Relaxed point defects in Cu2GeO3 (Cc)

Each is one defect in a periodic cell, named by the atoms that it adds and removes. Nearby atoms may have rearranged, and its site needn't be the most stable one. Unless it was free, the lattice is the bulk crystal's, which may come from another functional.

One interstitial F atom (Cu24FGe12O36, charge -1), loosely relaxed in r2SCAN:
73
Lattice="-6.5799 -5.3243 -5.1152 -6.5799 5.3243 -5.1152 3.2938 0 -10.2103" pbc="T T T"
Ge -7.999 0.903 -17.963
F -8.937 -0.905 -17.683
O -7.899 0.633 -16.154
O -5.027 -0.981 -15.945
Ge -8.934 -0.809 -15.684
O -5.246 2.987 -15.576
Cu -3.836 -4.151 -15.114
Cu -6.54 1.542 -15.033
Cu -5.753 -2.172 -14.694
Cu -3.08 3.15 -14.689
O -8.811 -0.44 -13.847
O -3.282 -0.555 -13.663
O -2.995 -3.892 -13.454
O -6.043 0.57 -13.331
O -3.577 2.239 -13.132
O -6.109 -2.899 -13.01
Ge -9.779 0.81 -13.001
O -0.436 -2.915 -12.943
Ge -4.334 0.695 -12.878
Cu -7.379 -1.292 -12.776
Cu -1.743 -1.348 -12.626
Cu -4.791 3.692 -12.462
Cu -6.73 2.005 -12.246
Cu -1.112 2.071 -12.069
Cu -3.791 -3.028 -12.028
O -9.558 0.361 -11.258
O -4.152 0.363 -11.1
O 1.396 0.413 -11.144
O -6.813 -0.845 -10.819
O -1.284 -0.758 -10.745
O -4.133 4.57 -10.728
O -6.916 2.901 -10.591
O -1.483 2.97 -10.483
O -4.219 -2.397 -10.333
Ge -10.506 -0.868 -10.333
Ge 0.412 -0.853 -10.27
Cu -5.386 -4.04 -10.184
Ge -5.147 -0.899 -10.243
Cu -8.138 1.252 -10.189
Cu -2.755 1.434 -10.144
Cu -7.472 -2.137 -9.618
Cu -1.976 -2.038 -9.546
Cu -4.676 3.298 -9.473
O -10.174 -0.213 -8.685
O -4.966 -0.389 -8.514
O 0.599 -0.389 -8.529
O -2.105 0.862 -8.266
O -7.541 0.96 -8.291
O -4.926 -4.596 -8.24
O -7.719 -2.978 -7.962
O -2.331 -2.979 -7.971
Ge -0.418 0.914 -7.758
O -4.91 2.427 -7.845
Ge -5.885 0.965 -7.717
Cu -8.924 -1.278 -7.599
Cu -3.546 -1.398 -7.536
Cu -6.21 4.066 -7.511
Cu -8.252 2.213 -7.063
Cu -5.561 -3.307 -7.023
Cu -2.765 2.093 -6.997
O -0.303 0.412 -6.018
O -5.81 0.508 -5.968
O -2.939 -0.851 -5.696
O -5.644 4.486 -5.602
O -5.57 -2.298 -5.481
O -3.054 2.927 -5.334
Ge -6.637 -0.941 -5.231
Ge -1.245 -0.936 -5.241
Cu -4.391 1.429 -4.939
Cu -3.596 -2.096 -4.415
O -1.097 -0.471 -3.485
O -3.764 0.826 -3.107
Ge -2.051 0.854 -2.69

One interstitial F atom (Cu24FGe12O36, charge +1, atomic moments summing to 2.1 μB), loosely relaxed in r2SCAN:
73
Lattice="-6.5799 -5.3243 -5.1152 -6.5799 5.3243 -5.1152 3.2938 0 -10.2103" pbc="T T T"
Ge -7.975 0.973 -17.949
O -7.901 0.472 -16.202
O -5.04 -0.866 -15.899
Ge -8.923 -0.837 -15.468
O -5.267 2.986 -15.502
Cu -3.601 -4.06 -15.223
Cu -6.525 1.394 -15.074
Cu -3.404 3.214 -14.778
Cu -5.73 -2.104 -14.671
O -8.806 -0.455 -13.692
O -3.295 -0.425 -13.643
O -3.084 -4.379 -13.322
O -6.094 0.619 -13.275
O -3.754 2.377 -13.057
O -6.056 -2.905 -13.017
O -0.507 -2.827 -12.926
Ge -9.797 0.796 -12.824
Ge -4.384 0.768 -12.826
Cu -7.271 -1.275 -12.698
Cu -1.79 -1.249 -12.65
Cu -4.861 3.839 -12.447
Cu -1.133 2.046 -12.158
Cu -3.821 -3.195 -12.067
Cu -6.781 1.998 -12.134
O -9.678 0.355 -11.091
O -4.156 0.37 -11.077
O 1.421 0.42 -11.057
O -6.776 -0.878 -10.756
O -4.061 4.591 -10.767
O -1.304 -0.877 -10.722
O -1.482 2.964 -10.559
O -6.99 2.892 -10.495
O -4.159 -2.416 -10.398
Ge -10.626 -0.996 -10.199
Ge -5.099 -0.933 -10.229
Ge 0.384 -0.822 -10.249
Cu -2.701 1.409 -10.226
Cu -5.398 -3.998 -10.114
Cu -8.273 1.275 -10.049
Cu -7.48 -2.149 -9.557
Cu -4.717 3.266 -9.583
Cu -1.95 -2.142 -9.489
O -10.231 -0.241 -8.58
O -4.93 -0.437 -8.494
O 0.548 -0.382 -8.51
O -2.086 0.886 -8.347
O -4.908 -4.528 -8.222
O -7.536 0.94 -8.198
O -7.755 -2.956 -7.885
O -2.316 -3.005 -7.862
O -4.913 2.406 -7.933
Ge -5.845 0.925 -7.707
Ge -0.429 0.947 -7.746
Cu -8.893 -1.286 -7.57
Cu -3.549 -1.482 -7.514
Cu -6.081 4.047 -7.512
Cu -2.742 2.196 -7.176
Cu -5.545 -3.224 -7.009
Cu -8.231 2.159 -6.952
O -0.289 0.436 -6.001
O -5.679 0.492 -5.96
O -2.941 -0.753 -5.662
O -5.735 4.595 -5.623
O -2.942 2.994 -5.515
O -5.738 -2.35 -5.361
Ge -1.222 -0.892 -5.185
Ge -6.639 -0.84 -5.205
Cu -3.583 1.105 -5.092
Cu -3.619 -2.054 -4.426
F -4.858 2.917 -3.949
O -1.03 -0.462 -3.433
O -3.705 0.67 -3.075
Ge -2.009 0.828 -2.608

One interstitial F atom (Cu24FGe12O36, atomic moments summing to 1 μB), loosely relaxed in r2SCAN:
73
Lattice="-6.5799 -5.3243 -5.1152 -6.5799 5.3243 -5.1152 3.2938 0 -10.2103" pbc="T T T"
Ge -8.154 0.866 -17.963
F -6.12 -2.589 -17.512
O -7.945 0.391 -16.22
O -5.046 -0.799 -15.827
O -5.301 2.994 -15.569
Ge -8.83 -0.97 -15.393
Ge -3.359 -0.893 -15.346
Cu -3.836 -3.911 -15.197
Cu -6.544 1.382 -15.229
Cu -5.819 -2.125 -14.698
Cu -3.172 3.269 -14.634
O -8.711 -0.486 -13.647
O -3.227 -0.483 -13.596
O -5.923 0.858 -13.37
O -3.272 -4.461 -13.309
O -0.616 -2.997 -13.074
O -6.102 -2.97 -13.022
O -3.383 2.35 -13.023
Ge -9.737 0.793 -12.885
Ge -4.244 0.81 -12.858
Cu -1.237 -1.131 -12.749
Cu -4.666 4.078 -12.563
Cu -7.277 -1.414 -12.548
Cu -1.519 2.172 -12.382
Cu -6.598 2.124 -12.151
Cu -3.993 -3.289 -12.04
O -9.625 0.376 -11.12
O -4.124 0.431 -11.088
O 1.371 0.51 -11.147
O -3.936 4.347 -10.777
O -1.319 -0.787 -10.729
O -6.86 -0.553 -10.747
O -4.367 -2.378 -10.464
O -6.942 2.896 -10.481
O -1.34 2.862 -10.426
Ge -10.63 -0.905 -10.306
Ge -5.16 -0.817 -10.284
Ge 0.41 -0.799 -10.34
Cu -8.146 1.309 -10.199
Cu -2.599 1.317 -10.156
Cu -5.718 -3.709 -9.801
Cu -7.562 -2 -9.704
Cu -1.964 -2.084 -9.532
Cu -4.677 3.194 -9.508
O -10.485 -0.414 -8.583
O 0.543 -0.409 -8.571
O -4.963 -0.407 -8.529
O -7.307 -3.346 -8.432
O -4.854 -4.65 -8.191
O -2.131 0.835 -8.216
O -7.576 0.854 -8.201
O -2.312 -2.993 -7.942
O -5.003 2.421 -7.843
Ge -5.869 0.908 -7.672
Ge -0.442 0.86 -7.714
Cu -3.564 -1.452 -7.58
Cu -8.543 -0.775 -7.647
Cu -6.342 3.985 -7.566
Cu -5.539 -3.329 -6.975
Cu -2.784 2.114 -7.005
Cu -8.324 2.155 -7.014
O -0.282 0.369 -5.977
O -5.698 0.425 -5.945
O -2.959 -0.849 -5.715
O -5.735 4.442 -5.687
O -5.782 -2.415 -5.348
O -3.091 2.942 -5.348
Ge -1.266 -0.926 -5.173
Cu -3.908 1.084 -5.019
Cu -3.632 -2.236 -4.584
O -1.286 -0.592 -3.402
O -3.806 0.618 -3.076
Ge -2.08 0.983 -2.706
